Relaxed structures from a DFT study of a free-standing (101) film of 8 cation layers cut from polar orthorhombic (Pca21) ZrO2; polar axis c, at -3% biaxial strain, with 1 × (OH⁻ added on the positive face and H⁺ added on the negative face) per 35 Å² cell

They can include metastable forms, forms that only their symmetry keeps from distorting, and reference structures, such as a clean host or a free molecule. Many lattices were held, and may come from another functional. Learned potentials proposed many of the starting structures, and made any amorphous part.

A film (2 H, 33 O and 16 Zr atoms), relaxed in r2SCAN+rVV10:
51
Lattice="4.9104 0 0 0 7.1055 0 0 0 29.2" pbc="T T F"
H 3.934 1.512 6.982
O 1.728 5.799 7.145
O 4.229 0.974 7.723
O 1.945 2.25 7.823
Zr 1.26 0.347 8.203
Zr 1.2 4.164 8.159
O 4.177 3.859 8.42
O 0.558 5.921 9.431
O 2.73 0.154 9.746
Zr 3.566 2.17 9.65
O 2.144 3.828 9.923
O 0.478 1.437 10.054
Zr 3.683 5.385 10.19
O 4.442 3.769 11.091
Zr 1.343 0.225 11.595
O 2.742 1.875 11.651
O 2.233 5.401 11.82
O 4.45 6.466 11.888
Zr 1.334 3.483 11.95
O 0.454 1.822 12.802
O 2.201 0.052 13.583
Zr 3.575 5.453 13.554
O 2.683 3.494 13.682
O 0.432 4.501 13.703
Zr 3.605 1.629 13.755
O 4.497 7.074 14.649
Zr 1.341 3.589 15.415
O 4.515 2.59 15.545
O 2.696 5.306 15.477
O 2.249 1.649 15.561
Zr 1.31 6.91 15.658
O 0.393 5.209 16.486
Zr 3.582 1.757 17.26
O 2.246 3.461 17.337
O 0.394 0.723 17.436
Zr 3.598 5.045 17.528
O 2.677 6.913 17.461
O 4.557 3.345 18.341
O 2.659 1.641 19.244
Zr 1.347 6.982 19.156
O 2.265 5.047 19.332
O 4.516 5.979 19.315
Zr 1.247 3.259 19.547
O 0.343 1.454 20.232
Zr 3.603 5.14 21.015
Zr 3.522 1.386 21.13
O 0.363 4.162 21.111
O 2.251 6.905 21.104
O 2.778 3.217 21.385
H 0.513 6.754 22.206
O 4.451 6.777 22.218
